Relaxed surfaces of WMo2Ni3Pd3 (Pmmn)

Miller indices refer to the conventional cell with roughly a = 8.1 Å, b = 3.8 Å, c = 8.0 Å. A slab's termination, or an adsorbate's site, needn't be the most stable one. Unless it was free, the lattice is the bulk crystal's, which may come from another functional.

A (001) slab (8 Mo, 12 Ni, 12 Pd and 4 W atoms), relaxed in r2SCAN:
36
Lattice="3.7833 0 0 0 8.0708 0 0 0 29.1783" pbc="T T F"
Pd 0.946 0.681 7.409
Pd 0.946 3.355 7.409
Pd 0.946 6.053 7.411
W 2.837 2.018 8.778
Mo 2.837 4.718 8.787
Mo 2.837 7.388 8.787
Ni 0.946 0.689 10.021
Ni 0.946 3.347 10.021
Ni 0.946 6.053 10.034
Ni 2.837 2.018 11.195
Ni 2.837 4.723 11.203
Ni 2.837 7.383 11.203
Mo 0.946 0.685 12.448
Mo 0.946 3.351 12.448
W 0.946 6.053 12.457
Pd 2.837 2.018 13.844
Pd 2.837 4.712 13.836
Pd 2.837 7.395 13.836
Pd 0.946 0.676 15.342
Pd 0.946 3.359 15.342
Pd 0.946 6.053 15.334
W 2.837 2.018 16.721
Mo 2.837 4.72 16.73
Mo 2.837 7.386 16.73
Ni 0.946 0.688 17.975
Ni 0.946 3.347 17.975
Ni 0.946 6.053 17.983
Ni 2.837 2.018 19.144
Ni 2.837 4.724 19.157
Ni 2.837 7.382 19.157
Mo 0.946 0.683 20.391
Mo 0.946 3.353 20.391
W 0.946 6.053 20.4
Pd 2.837 2.018 21.767
Pd 2.837 4.716 21.77
Pd 2.837 7.39 21.77

A (310) slab (20 Mo, 30 Ni, 30 Pd and 10 W atoms), relaxed in r2SCAN:
90
Lattice="7.9612 0 0 0 13.9269 0 0 0 23.5335" pbc="T T F"
Pd 3.228 1.165 7.259
Pd 4.759 3.475 7.271
Pd 3.201 5.811 7.27
Pd 4.734 8.129 7.259
Pd 3.202 10.439 7.271
Pd 4.761 12.774 7.27
W 6.114 1.198 7.531
Ni 0.562 1.26 7.542
Mo 1.838 3.514 7.489
Mo 6.122 5.847 7.513
W 1.847 8.162 7.531
Ni 7.399 8.224 7.542
Mo 6.123 10.478 7.489
Mo 1.84 12.811 7.513
Ni 7.397 3.561 7.559
Ni 0.568 5.904 7.551
Ni 0.565 10.525 7.559
Ni 7.393 12.868 7.551
Mo 1.86 0.393 9.496
Pd 4.698 0.397 9.541
Pd 3.253 2.719 9.544
Mo 6.098 2.743 9.546
W 1.866 5.044 9.519
Pd 4.687 5.044 9.543
Pd 3.263 7.36 9.541
Mo 6.101 7.356 9.496
Mo 1.863 9.707 9.546
Pd 4.708 9.682 9.544
Pd 3.274 12.007 9.543
W 6.095 12.007 9.519
Ni 7.337 0.423 9.635
Ni 7.35 5.076 9.648
Ni 0.625 7.387 9.635
Ni 0.611 12.04 9.648
Ni 0.624 2.756 9.657
Ni 7.337 9.72 9.657
W 1.861 1.992 11.767
Pd 4.712 1.992 11.767
Ni 7.37 1.992 11.767
Ni 0.599 4.304 11.763
Pd 3.232 4.309 11.765
Mo 6.102 4.307 11.757
Mo 1.859 6.641 11.777
Pd 4.73 6.64 11.768
Ni 7.362 6.644 11.77
Ni 0.591 8.956 11.767
Pd 3.249 8.956 11.767
W 6.1 8.956 11.767
Mo 1.859 11.271 11.757
Pd 4.73 11.272 11.765
Ni 7.362 11.268 11.763
Ni 0.599 13.608 11.77
Pd 3.232 13.603 11.768
Mo 6.102 13.604 11.777
Ni 0.624 1.229 13.876
Ni 7.337 3.562 13.898
Ni 0.611 5.872 13.885
Ni 7.337 8.192 13.876
Ni 0.625 10.525 13.898
Ni 7.35 12.835 13.885
Mo 6.098 1.242 13.988
Pd 3.253 1.266 13.989
Mo 1.86 3.592 14.037
Pd 4.698 3.588 13.992
Pd 3.274 5.905 13.991
W 6.095 5.905 14.015
Mo 1.863 8.205 13.988
Pd 4.708 8.229 13.989
Pd 3.263 10.551 13.992
Mo 6.101 10.556 14.037
W 1.866 12.868 14.015
Pd 4.687 12.868 13.991
Ni 7.397 0.424 15.974
Mo 1.838 0.47 16.044
Ni 0.562 2.724 15.991
W 6.114 2.786 16.002
Ni 7.393 5.044 15.983
Mo 1.84 5.101 16.02
Ni 0.565 7.387 15.974
Mo 6.123 7.434 16.044
W 1.847 9.75 16.002
Ni 7.399 9.688 15.991
Ni 0.568 12.007 15.983
Mo 6.122 12.064 16.02
Pd 4.759 0.51 16.263
Pd 3.228 2.819 16.275
Pd 4.761 5.138 16.264
Pd 3.202 7.473 16.263
Pd 4.734 9.783 16.275
Pd 3.201 12.101 16.264
